Relaxed structures from a DFT study of Sn at the Σ5 (210)[001] symmetric tilt grain boundary in fcc Rh

They can include metastable forms and reference structures, such as a clean host or a free molecule. Learned potentials proposed many of the starting structures, and made any amorphous part.

A periodic cell (Rh149Sn), relaxed in r2SCAN with the first 25 atoms held:
150
Lattice="9.5015 -4.2492 0 0 8.4984 0 0 0 26.248" pbc="T T T"
Rh 6.651 -1.635 1.146
Rh 0.95 2.614 1.146
Rh 4.751 2.614 1.146
Rh 8.551 2.614 1.146
Rh 2.85 6.863 1.146
Rh 8.551 -3.368 1.787
Rh 2.85 0.881 1.787
Rh 6.651 0.881 1.787
Rh 0.95 5.13 1.787
Rh 4.751 5.13 1.787
Rh 8.551 -3.421 24.378
Rh 2.85 0.828 24.378
Rh 6.651 0.828 24.378
Rh 0.95 5.077 24.378
Rh 4.751 5.077 24.378
Rh 6.651 -1.704 25.025
Rh 0.95 2.545 25.025
Rh 4.751 2.545 25.025
Rh 8.551 2.545 25.025
Rh 2.85 6.794 25.025
Rh 0.95 0.021 26.214
Rh 4.751 0.021 26.214
Rh 8.551 0.021 26.214
Rh 2.85 4.27 26.214
Rh 6.651 4.27 26.214
Rh 4.751 -0.814 2.691
Rh 8.552 -0.813 2.689
Rh 2.851 3.434 2.694
Rh 6.651 3.435 2.689
Rh 0.95 7.684 2.691
Rh 6.65 -2.534 3.574
Rh 0.947 1.714 3.573
Rh 4.754 1.714 3.573
Rh 8.552 1.716 3.574
Rh 2.85 5.966 3.576
Rh 2.85 0.035 4.375
Rh 6.651 0.032 4.37
Rh 0.948 4.284 4.373
Rh 4.752 4.284 4.373
Rh 8.55 4.282 4.371
Rh 4.749 -1.67 5.246
Rh 8.549 -1.668 5.245
Rh 2.85 2.587 5.226
Rh 6.652 2.582 5.245
Rh 0.951 6.829 5.246
Rh 0.95 0.889 6.117
Rh 4.751 0.889 6.117
Rh 8.552 0.889 6.117
Rh 2.85 5.135 6.126
Rh 6.65 5.138 6.116
Rh 2.85 -0.795 6.911
Rh 6.658 -0.805 6.899
Rh 0.949 3.448 6.905
Rh 4.751 3.448 6.904
Rh 8.544 3.445 6.9
Rh 8.551 -2.497 7.788
Rh 2.851 1.764 7.777
Rh 6.652 1.753 7.788
Rh 0.951 5.997 7.795
Rh 4.751 5.996 7.795
Rh 0.928 0.039 8.635
Rh 4.773 0.038 8.634
Rh 8.541 0.064 8.652
Rh 2.85 4.28 8.668
Rh 6.661 4.314 8.652
Rh 6.654 -1.633 9.459
Rh 0.933 2.638 9.454
Rh 4.768 2.638 9.454
Rh 8.549 2.616 9.459
Rh 2.851 6.836 9.453
Rh 8.564 -3.355 10.334
Rh 6.638 0.893 10.334
Sn 2.852 0.868 10.436
Rh 0.946 5.149 10.358
Rh 4.755 5.149 10.358
Rh 8.535 -0.802 11.24
Rh 6.668 3.447 11.24
Rh 4.807 -0.822 11.298
Rh 2.85 3.497 11.293
Rh 0.895 7.677 11.297
Rh 6.681 -2.544 11.909
Rh 8.523 1.705 11.909
Rh 0.873 1.765 11.944
Rh 4.83 1.766 11.945
Rh 2.851 6.025 11.921
Rh 6.671 -0.01 13.106
Rh 0.94 4.249 13.106
Rh 8.534 4.239 13.105
Rh 4.763 4.25 13.106
Rh 2.851 -0.046 13.184
Rh 6.653 -2.616 14.285
Rh 0.958 1.61 14.303
Rh 4.741 1.609 14.303
Rh 8.549 1.633 14.285
Rh 2.85 5.856 14.289
Rh 4.762 -0.899 14.926
Rh 8.559 -0.892 14.923
Rh 2.851 3.352 14.915
Rh 6.644 3.357 14.923
Rh 0.941 7.6 14.925
Rh 8.547 -3.443 15.833
Rh 2.85 0.799 15.834
Rh 6.655 0.807 15.833
Rh 0.947 5.055 15.827
Rh 4.754 5.055 15.827
Rh 6.655 -1.721 16.716
Rh 0.951 2.53 16.717
Rh 4.749 2.53 16.716
Rh 8.548 2.528 16.716
Rh 2.85 6.776 16.714
Rh 0.949 -0.037 17.515
Rh 4.753 -0.037 17.515
Rh 8.553 -0.037 17.514
Rh 2.851 4.215 17.512
Rh 6.65 4.212 17.514
Rh 8.552 -2.581 18.384
Rh 2.85 1.67 18.386
Rh 6.65 1.669 18.383
Rh 0.95 5.919 18.381
Rh 4.751 5.919 18.381
Rh 2.85 -0.883 19.258
Rh 6.652 -0.884 19.262
Rh 0.951 3.366 19.26
Rh 4.75 3.366 19.259
Rh 8.55 3.365 19.262
Rh 0.951 0.806 20.045
Rh 4.751 0.806 20.045
Rh 8.552 0.806 20.045
Rh 2.851 5.056 20.044
Rh 6.651 5.056 20.045
Rh 4.751 -1.743 20.927
Rh 8.552 -1.743 20.927
Rh 2.851 2.507 20.929
Rh 6.651 2.506 20.927
Rh 0.951 6.755 20.927
Rh 2.85 -0.039 21.795
Rh 6.651 -0.039 21.795
Rh 0.95 4.21 21.795
Rh 4.751 4.21 21.795
Rh 8.551 4.21 21.795
Rh 6.652 -2.603 22.589
Rh 0.95 1.645 22.589
Rh 4.752 1.646 22.589
Rh 8.552 1.646 22.589
Rh 2.851 5.895 22.588
Rh 4.751 -0.876 23.477
Rh 8.552 -0.875 23.477
Rh 2.851 3.374 23.478
Rh 6.651 3.374 23.477
Rh 0.951 7.623 23.477

A periodic cell (Rh149Sn), relaxed in r2SCAN with the first 25 atoms held:
150
Lattice="9.5015 -4.2492 0 0 8.4984 0 0 0 26.248" pbc="T T T"
Rh 6.651 -1.635 1.146
Rh 0.95 2.614 1.146
Rh 4.751 2.614 1.146
Rh 8.551 2.614 1.146
Rh 2.85 6.863 1.146
Rh 8.551 -3.368 1.787
Rh 2.85 0.881 1.787
Rh 6.651 0.881 1.787
Rh 0.95 5.13 1.787
Rh 4.751 5.13 1.787
Rh 8.551 -3.421 24.378
Rh 2.85 0.828 24.378
Rh 6.651 0.828 24.378
Rh 0.95 5.077 24.378
Rh 4.751 5.077 24.378
Rh 6.651 -1.704 25.025
Rh 0.95 2.545 25.025
Rh 4.751 2.545 25.025
Rh 8.551 2.545 25.025
Rh 2.85 6.794 25.025
Rh 0.95 0.021 26.214
Rh 4.751 0.021 26.214
Rh 8.551 0.021 26.214
Rh 2.85 4.27 26.214
Rh 6.651 4.27 26.214
Rh 4.751 -0.822 2.69
Rh 8.552 -0.821 2.69
Rh 2.851 3.427 2.689
Rh 6.651 3.428 2.69
Rh 0.951 7.676 2.69
Rh 6.651 -2.546 3.574
Rh 0.95 1.702 3.573
Rh 4.751 1.702 3.573
Rh 8.551 1.703 3.574
Rh 2.85 5.951 3.575
Rh 2.85 0.017 4.372
Rh 6.651 0.017 4.372
Rh 0.95 4.266 4.372
Rh 4.751 4.266 4.372
Rh 8.551 4.266 4.372
Rh 4.751 -1.69 5.241
Rh 8.552 -1.691 5.24
Rh 2.85 2.559 5.238
Rh 6.65 2.559 5.24
Rh 0.95 6.808 5.24
Rh 0.95 0.86 6.117
Rh 4.751 0.86 6.118
Rh 8.553 0.86 6.117
Rh 2.851 5.11 6.119
Rh 6.651 5.11 6.118
Rh 2.85 -0.831 6.906
Rh 6.652 -0.831 6.903
Rh 0.952 3.418 6.905
Rh 4.749 3.418 6.905
Rh 8.55 3.417 6.902
Rh 8.553 -2.531 7.782
Rh 2.851 1.719 7.781
Rh 6.651 1.718 7.782
Rh 0.95 5.968 7.785
Rh 4.752 5.968 7.785
Rh 0.949 0.011 8.649
Rh 4.753 0.011 8.65
Rh 8.552 0.01 8.651
Rh 2.851 4.263 8.653
Rh 6.651 4.26 8.651
Rh 6.655 -1.675 9.448
Rh 0.951 2.578 9.446
Rh 4.75 2.578 9.446
Rh 8.548 2.574 9.447
Rh 2.85 6.824 9.449
Rh 8.547 -3.399 10.333
Rh 2.85 0.841 10.33
Rh 6.655 0.85 10.333
Rh 0.946 5.098 10.337
Rh 4.755 5.098 10.338
Rh 4.762 -0.859 11.238
Rh 8.558 -0.852 11.241
Rh 2.851 3.392 11.246
Rh 6.644 3.397 11.241
Rh 0.939 7.64 11.238
Rh 6.653 -2.569 11.886
Rh 0.961 1.657 11.865
Rh 4.74 1.657 11.865
Rh 8.55 1.681 11.885
Rh 2.85 5.902 11.877
Rh 2.852 -0.04 12.985
Rh 6.672 -0.011 13.07
Rh 0.942 4.245 13.068
Rh 4.761 4.245 13.068
Rh 8.533 4.238 13.069
Rh 0.878 1.72 14.227
Rh 4.823 1.721 14.226
Rh 2.85 5.981 14.248
Rh 6.677 -2.593 14.261
Rh 8.525 1.657 14.261
Rh 4.807 -0.86 14.867
Rh 8.536 -0.843 14.923
Rh 6.668 3.406 14.924
Rh 2.85 3.457 14.871
Rh 0.896 7.639 14.868
Sn 2.851 0.822 15.74
Rh 8.565 -3.399 15.829
Rh 6.637 0.85 15.829
Rh 0.948 5.106 15.807
Rh 4.753 5.106 15.808
Rh 6.655 -1.68 16.705
Rh 0.932 2.592 16.711
Rh 4.769 2.592 16.711
Rh 8.549 2.569 16.705
Rh 2.851 6.789 16.713
Rh 0.927 -0.01 17.532
Rh 4.774 -0.01 17.531
Rh 8.541 0.017 17.512
Rh 2.851 4.232 17.498
Rh 6.662 4.266 17.512
Rh 8.551 -2.545 18.378
Rh 2.85 1.716 18.39
Rh 6.652 1.704 18.378
Rh 0.95 5.947 18.371
Rh 4.751 5.947 18.371
Rh 6.658 -0.856 19.266
Rh 2.85 -0.848 19.255
Rh 0.949 3.397 19.261
Rh 4.751 3.397 19.261
Rh 8.544 3.393 19.265
Rh 0.949 0.836 20.046
Rh 4.752 0.835 20.046
Rh 8.552 0.835 20.046
Rh 2.851 5.081 20.037
Rh 6.651 5.084 20.047
Rh 4.75 -1.722 20.922
Rh 8.55 -1.72 20.923
Rh 2.851 2.534 20.941
Rh 6.653 2.529 20.922
Rh 0.952 6.776 20.922
Rh 2.85 -0.02 21.792
Rh 6.651 -0.023 21.797
Rh 0.948 4.228 21.794
Rh 4.752 4.228 21.794
Rh 8.55 4.226 21.797
Rh 6.65 -2.591 22.589
Rh 0.947 1.657 22.59
Rh 4.754 1.657 22.59
Rh 8.553 1.659 22.589
Rh 2.851 5.909 22.587
Rh 4.751 -0.867 23.477
Rh 8.552 -0.867 23.478
Rh 2.851 3.381 23.473
Rh 6.651 3.382 23.478
Rh 0.95 7.63 23.477

A slab (Rh150Sn, net moment 6 μB), relaxed in r2SCAN with the first 25 atoms held:
151
Lattice="9.5015 -4.2492 0 0 8.4984 0 0 0 37.74" pbc="T T F"
Rh 8.548 -3.457 17.471
Rh 2.847 0.792 17.471
Rh 6.647 0.792 17.471
Rh 0.946 5.041 17.471
Rh 4.747 5.041 17.471
Rh 6.647 -1.758 18.122
Rh 0.947 2.491 18.122
Rh 4.747 2.491 18.122
Rh 8.548 2.491 18.122
Rh 2.847 6.74 18.122
Rh 0.947 0.028 19.313
Rh 4.747 0.028 19.313
Rh 8.548 0.028 19.313
Rh 2.847 4.278 19.313
Rh 6.647 4.278 19.313
Rh 6.647 -1.56 20.485
Rh 0.947 2.688 20.485
Rh 4.747 2.688 20.485
Rh 8.548 2.688 20.485
Rh 2.847 6.938 20.485
Rh 8.548 -3.306 21.118
Rh 2.847 0.943 21.118
Rh 6.647 0.943 21.118
Rh 0.946 5.192 21.118
Rh 4.747 5.192 21.118
Sn 0.944 6.709 5.471
Rh 2.853 -0.07 6.454
Rh 6.619 -0.089 6.493
Rh 0.944 4.162 6.452
Rh 4.771 4.16 6.493
Rh 8.538 4.179 6.454
Rh 8.518 1.602 7.237
Rh 2.873 5.852 7.236
Rh 6.639 -2.629 7.257
Rh 0.945 1.627 7.257
Rh 4.752 1.621 7.257
Rh 4.731 -0.947 8.017
Rh 8.543 -0.945 7.998
Rh 2.846 3.304 7.999
Rh 6.66 3.302 8.017
Rh 0.944 7.587 8.07
Rh 8.547 -3.46 8.919
Rh 2.845 0.789 8.92
Rh 6.634 0.78 8.931
Rh 0.945 5.028 8.916
Rh 4.757 5.03 8.931
Rh 6.647 -1.752 9.775
Rh 0.945 2.493 9.764
Rh 4.743 2.497 9.775
Rh 8.551 2.492 9.772
Rh 2.84 6.741 9.772
Rh 0.945 -0.06 10.622
Rh 4.735 -0.07 10.597
Rh 8.547 -0.067 10.59
Rh 2.846 4.182 10.59
Rh 6.658 4.179 10.597
Rh 8.549 -2.616 11.464
Rh 2.843 1.633 11.464
Rh 6.644 1.624 11.457
Rh 0.946 5.873 11.455
Rh 4.748 5.873 11.457
Rh 2.847 -0.931 12.321
Rh 6.644 -0.93 12.315
Rh 0.946 3.321 12.315
Rh 4.75 3.319 12.315
Rh 8.547 3.318 12.322
Rh 0.946 0.764 13.135
Rh 4.744 0.761 13.128
Rh 8.545 0.762 13.125
Rh 2.848 5.011 13.125
Rh 6.649 5.011 13.128
Rh 4.748 -1.781 14.018
Rh 8.549 -1.779 14.016
Rh 2.845 2.47 14.015
Rh 6.645 2.468 14.018
Rh 0.946 6.716 14.016
Rh 2.847 -0.082 14.874
Rh 6.646 -0.082 14.871
Rh 0.947 4.17 14.874
Rh 4.749 4.168 14.871
Rh 8.548 4.167 14.874
Rh 6.648 -2.647 15.672
Rh 0.946 1.603 15.673
Rh 4.746 1.603 15.672
Rh 8.546 1.601 15.67
Rh 2.847 5.85 15.67
Rh 4.748 -0.912 16.568
Rh 8.548 -0.913 16.566
Rh 2.847 3.337 16.566
Rh 6.647 3.337 16.569
Rh 0.947 7.586 16.568
Rh 4.747 -0.757 22.038
Rh 8.548 -0.757 22.037
Rh 2.847 3.492 22.038
Rh 6.648 3.492 22.038
Rh 0.947 7.741 22.038
Rh 6.647 -2.474 22.91
Rh 0.947 1.775 22.91
Rh 4.747 1.775 22.91
Rh 8.548 1.775 22.91
Rh 2.847 6.025 22.91
Rh 2.847 0.09 23.712
Rh 6.648 0.09 23.712
Rh 0.947 4.339 23.712
Rh 4.747 4.339 23.712
Rh 8.548 4.339 23.712
Rh 4.747 -1.618 24.595
Rh 8.547 -1.618 24.595
Rh 2.846 2.631 24.595
Rh 6.647 2.631 24.595
Rh 0.946 6.88 24.595
Rh 0.947 0.936 25.454
Rh 4.747 0.936 25.454
Rh 8.548 0.936 25.454
Rh 2.847 5.186 25.454
Rh 6.648 5.186 25.454
Rh 2.846 -0.752 26.271
Rh 6.647 -0.752 26.27
Rh 0.946 3.497 26.27
Rh 4.746 3.497 26.27
Rh 8.547 3.497 26.27
Rh 8.547 -2.447 27.141
Rh 2.846 1.802 27.141
Rh 6.647 1.802 27.141
Rh 0.946 6.051 27.141
Rh 4.747 6.051 27.141
Rh 0.945 0.113 27.977
Rh 4.746 0.113 27.977
Rh 8.547 0.113 27.977
Rh 2.846 4.362 27.977
Rh 6.646 4.362 27.977
Rh 6.646 -1.593 28.814
Rh 0.946 2.657 28.814
Rh 4.746 2.656 28.814
Rh 8.547 2.657 28.813
Rh 2.846 6.906 28.814
Rh 8.546 -3.331 29.726
Rh 2.845 0.918 29.726
Rh 6.646 0.918 29.726
Rh 0.945 5.167 29.726
Rh 4.745 5.167 29.726
Rh 4.746 -0.764 30.489
Rh 8.547 -0.764 30.488
Rh 2.846 3.486 30.489
Rh 6.646 3.485 30.488
Rh 0.946 7.735 30.489
Rh 6.647 -2.457 31.247
Rh 0.946 1.792 31.247
Rh 4.747 1.792 31.247
Rh 8.547 1.792 31.247
Rh 2.846 6.041 31.247

A slab (Rh149Sn, net moment 7.4 μB), relaxed in r2SCAN with the first 25 atoms held:
150
Lattice="9.5015 -4.2492 0 0 8.4984 0 0 0 37.74" pbc="T T F"
Rh 8.548 -3.457 17.471
Rh 2.847 0.792 17.471
Rh 6.647 0.792 17.471
Rh 0.946 5.041 17.471
Rh 4.747 5.041 17.471
Rh 6.647 -1.758 18.122
Rh 0.947 2.491 18.122
Rh 4.747 2.491 18.122
Rh 8.548 2.491 18.122
Rh 2.847 6.74 18.122
Rh 0.947 0.028 19.313
Rh 4.747 0.028 19.313
Rh 8.548 0.028 19.313
Rh 2.847 4.278 19.313
Rh 6.647 4.278 19.313
Rh 6.647 -1.56 20.485
Rh 0.947 2.688 20.485
Rh 4.747 2.688 20.485
Rh 8.548 2.688 20.485
Rh 2.847 6.938 20.485
Rh 8.548 -3.306 21.118
Rh 2.847 0.943 21.118
Rh 6.647 0.943 21.118
Rh 0.946 5.192 21.118
Rh 4.747 5.192 21.118
Sn 0.945 4.168 6.258
Rh 2.871 -0.068 6.489
Rh 6.625 -0.093 6.497
Rh 4.765 4.156 6.497
Rh 8.52 4.181 6.488
Rh 8.514 1.623 7.237
Rh 2.878 5.873 7.236
Rh 6.636 -2.637 7.257
Rh 0.945 1.59 7.256
Rh 4.755 1.613 7.257
Rh 8.543 -0.952 8.016
Rh 4.752 -0.942 8.036
Rh 2.848 3.297 8.017
Rh 6.638 3.307 8.036
Rh 0.944 7.534 7.995
Rh 8.547 -3.459 8.92
Rh 2.844 0.791 8.921
Rh 6.649 0.775 8.922
Rh 0.945 5.046 8.915
Rh 4.742 5.024 8.923
Rh 6.637 -1.76 9.793
Rh 0.945 2.501 9.765
Rh 4.754 2.489 9.793
Rh 8.556 2.486 9.765
Rh 2.836 6.736 9.765
Rh 0.945 -0.072 10.59
Rh 4.742 -0.067 10.604
Rh 8.555 -0.07 10.588
Rh 2.837 4.179 10.588
Rh 6.649 4.182 10.603
Rh 6.65 1.627 11.45
Rh 4.742 5.876 11.449
Rh 8.55 -2.62 11.459
Rh 2.842 1.629 11.459
Rh 0.945 5.885 11.489
Rh 2.85 -0.928 12.316
Rh 6.646 -0.93 12.321
Rh 0.946 3.323 12.321
Rh 4.747 3.319 12.321
Rh 8.543 3.322 12.316
Rh 0.945 0.763 13.124
Rh 4.748 0.763 13.13
Rh 8.542 0.761 13.126
Rh 2.851 5.01 13.126
Rh 6.644 5.012 13.13
Rh 4.744 -1.781 14.017
Rh 8.545 -1.778 14.018
Rh 2.848 2.471 14.018
Rh 6.649 2.468 14.018
Rh 0.946 6.715 14.008
Rh 2.847 -0.08 14.873
Rh 6.647 -0.081 14.873
Rh 0.947 4.166 14.877
Rh 4.749 4.168 14.873
Rh 8.548 4.169 14.873
Rh 6.645 -2.647 15.671
Rh 0.946 1.601 15.671
Rh 4.748 1.602 15.672
Rh 8.546 1.602 15.672
Rh 2.847 5.852 15.672
Rh 4.747 -0.912 16.569
Rh 8.547 -0.912 16.568
Rh 2.848 3.338 16.568
Rh 6.648 3.337 16.569
Rh 0.947 7.583 16.559
Rh 4.747 -0.757 22.038
Rh 8.548 -0.757 22.038
Rh 2.847 3.492 22.038
Rh 6.648 3.492 22.038
Rh 0.947 7.742 22.037
Rh 6.647 -2.474 22.91
Rh 0.947 1.775 22.91
Rh 4.747 1.776 22.91
Rh 8.548 1.775 22.911
Rh 2.847 6.025 22.91
Rh 2.847 0.09 23.712
Rh 6.648 0.09 23.712
Rh 0.947 4.339 23.712
Rh 4.748 4.339 23.712
Rh 8.548 4.339 23.712
Rh 4.747 -1.618 24.595
Rh 8.547 -1.618 24.595
Rh 2.846 2.631 24.595
Rh 6.647 2.631 24.595
Rh 0.946 6.881 24.595
Rh 0.947 0.937 25.454
Rh 4.747 0.937 25.454
Rh 8.548 0.937 25.454
Rh 2.847 5.186 25.454
Rh 6.648 5.186 25.454
Rh 2.846 -0.752 26.271
Rh 6.647 -0.752 26.271
Rh 0.946 3.497 26.271
Rh 4.746 3.497 26.271
Rh 8.547 3.497 26.271
Rh 8.547 -2.447 27.142
Rh 2.846 1.802 27.142
Rh 6.647 1.802 27.142
Rh 0.946 6.051 27.142
Rh 4.747 6.051 27.142
Rh 0.945 0.113 27.977
Rh 4.746 0.113 27.977
Rh 8.547 0.113 27.977
Rh 2.846 4.362 27.977
Rh 6.646 4.362 27.977
Rh 6.646 -1.593 28.814
Rh 0.946 2.657 28.814
Rh 4.746 2.657 28.814
Rh 8.547 2.657 28.814
Rh 2.846 6.906 28.814
Rh 8.546 -3.331 29.727
Rh 2.845 0.918 29.727
Rh 6.646 0.918 29.726
Rh 0.945 5.168 29.726
Rh 4.745 5.168 29.726
Rh 4.746 -0.763 30.489
Rh 8.547 -0.763 30.489
Rh 2.846 3.486 30.489
Rh 6.646 3.486 30.489
Rh 0.946 7.735 30.489
Rh 6.647 -2.457 31.247
Rh 0.946 1.792 31.247
Rh 4.747 1.792 31.247
Rh 8.547 1.792 31.247
Rh 2.846 6.041 31.247

A slab (Rh149Sn, net moment 5.7 μB), relaxed in r2SCAN with the first 25 atoms held:
150
Lattice="9.5015 -4.2492 0 0 8.4984 0 0 0 37.74" pbc="T T F"
Rh 8.548 -3.457 17.471
Rh 2.847 0.792 17.471
Rh 6.647 0.792 17.471
Rh 0.946 5.041 17.471
Rh 4.747 5.041 17.471
Rh 6.647 -1.758 18.122
Rh 0.947 2.491 18.122
Rh 4.747 2.491 18.122
Rh 8.548 2.491 18.122
Rh 2.847 6.74 18.122
Rh 0.947 0.028 19.313
Rh 4.747 0.028 19.313
Rh 8.548 0.028 19.313
Rh 2.847 4.278 19.313
Rh 6.647 4.278 19.313
Rh 6.647 -1.56 20.485
Rh 0.947 2.688 20.485
Rh 4.747 2.688 20.485
Rh 8.548 2.688 20.485
Rh 2.847 6.938 20.485
Rh 8.548 -3.306 21.118
Rh 2.847 0.943 21.118
Rh 6.647 0.943 21.118
Rh 0.946 5.192 21.118
Rh 4.747 5.192 21.118
Rh 2.855 -0.077 6.507
Rh 6.649 -0.086 6.519
Rh 4.743 4.163 6.519
Rh 8.537 4.173 6.506
Rh 6.656 -2.631 7.26
Rh 0.946 1.576 7.302
Rh 4.735 1.618 7.259
Rh 8.513 1.619 7.285
Rh 2.879 5.868 7.284
Rh 4.748 -0.955 8.028
Rh 8.583 -0.936 8.012
Rh 2.808 3.313 8.013
Rh 6.642 3.294 8.028
Rh 0.944 7.523 8.016
Rh 8.548 -3.461 8.931
Rh 2.844 0.788 8.932
Rh 6.634 0.774 8.93
Rh 0.945 5.027 8.874
Rh 4.757 5.023 8.931
Rh 6.649 -1.754 9.784
Rh 0.945 2.506 9.768
Rh 4.742 2.495 9.783
Rh 8.552 2.486 9.776
Rh 2.839 6.736 9.776
Rh 0.945 -0.071 10.603
Rh 4.744 -0.068 10.605
Rh 8.553 -0.07 10.585
Rh 2.839 4.179 10.585
Rh 6.648 4.181 10.605
Rh 8.55 -2.622 11.462
Rh 2.842 1.628 11.462
Rh 6.639 1.629 11.451
Rh 0.945 5.875 11.464
Rh 4.754 5.878 11.451
Rh 2.85 -0.934 12.313
Rh 6.649 -0.928 12.322
Rh 0.946 3.322 12.319
Rh 4.744 3.321 12.322
Rh 8.543 3.316 12.314
Rh 0.946 0.763 13.129
Rh 4.745 0.761 13.132
Rh 8.542 0.76 13.123
Rh 2.851 5.009 13.123
Rh 6.648 5.011 13.132
Rh 4.747 -1.782 14.017
Rh 8.547 -1.779 14.019
Rh 2.846 2.47 14.019
Rh 6.646 2.467 14.017
Rh 0.946 6.711 14
Rh 2.848 -0.082 14.874
Rh 6.648 -0.081 14.873
Rh 0.947 4.166 14.877
Rh 4.748 4.168 14.873
Rh 8.547 4.167 14.874
Rh 6.647 -2.648 15.672
Rh 0.946 1.599 15.671
Rh 4.746 1.602 15.672
Rh 8.547 1.602 15.67
Rh 2.846 5.852 15.669
Rh 4.747 -0.913 16.567
Rh 8.548 -0.912 16.568
Rh 2.846 3.338 16.567
Rh 6.648 3.336 16.567
Rh 0.947 7.582 16.557
Rh 4.747 -0.755 22.035
Rh 8.547 -0.758 22.038
Rh 2.848 3.492 22.038
Rh 6.648 3.493 22.035
Rh 0.947 7.743 22.035
Rh 6.646 -2.474 22.911
Rh 0.947 1.778 22.909
Rh 4.748 1.776 22.911
Rh 8.547 1.775 22.909
Rh 2.848 6.024 22.909
Rh 2.845 0.091 23.714
Rh 6.646 0.09 23.712
Rh 0.947 4.338 23.714
Rh 4.749 4.339 23.712
Rh 8.55 4.34 23.714
Rh 4.745 -1.617 24.594
Rh 8.545 -1.617 24.597
Rh 2.848 2.632 24.597
Rh 6.649 2.632 24.594
Rh 0.946 6.884 24.587
Rh 8.548 0.936 25.449
Rh 2.848 5.185 25.449
Rh 0.946 0.939 25.456
Rh 4.751 0.938 25.456
Rh 6.644 5.187 25.456
Rh 6.644 -0.755 26.273
Rh 2.844 -0.745 26.265
Rh 0.946 3.496 26.275
Rh 4.748 3.494 26.273
Rh 8.548 3.504 26.265
Rh 8.547 -2.445 27.146
Rh 2.846 1.805 27.146
Rh 6.658 1.802 27.14
Rh 0.946 6.062 27.114
Rh 4.735 6.051 27.14
Rh 0.945 0.111 27.989
Rh 4.744 0.114 27.978
Rh 8.551 0.11 27.98
Rh 2.841 4.359 27.98
Rh 6.648 4.364 27.978
Rh 6.636 -1.598 28.806
Rh 0.945 2.649 28.82
Rh 4.757 2.651 28.807
Rh 8.548 2.66 28.817
Rh 2.845 6.909 28.817
Rh 8.543 -3.323 29.74
Rh 2.846 0.926 29.74
Rh 6.659 0.924 29.722
Rh 0.944 5.206 29.67
Rh 4.732 5.174 29.722
Rh 4.753 -0.758 30.488
Rh 8.518 -0.777 30.508
Rh 2.874 3.473 30.508
Rh 6.639 3.491 30.488
Rh 0.946 7.746 30.489
Rh 6.62 -2.472 31.248
Rh 4.771 1.778 31.248
Rh 0.945 1.78 31.289
Rh 8.538 1.798 31.284
Rh 2.853 6.047 31.284
Sn 0.945 4.33 32.269
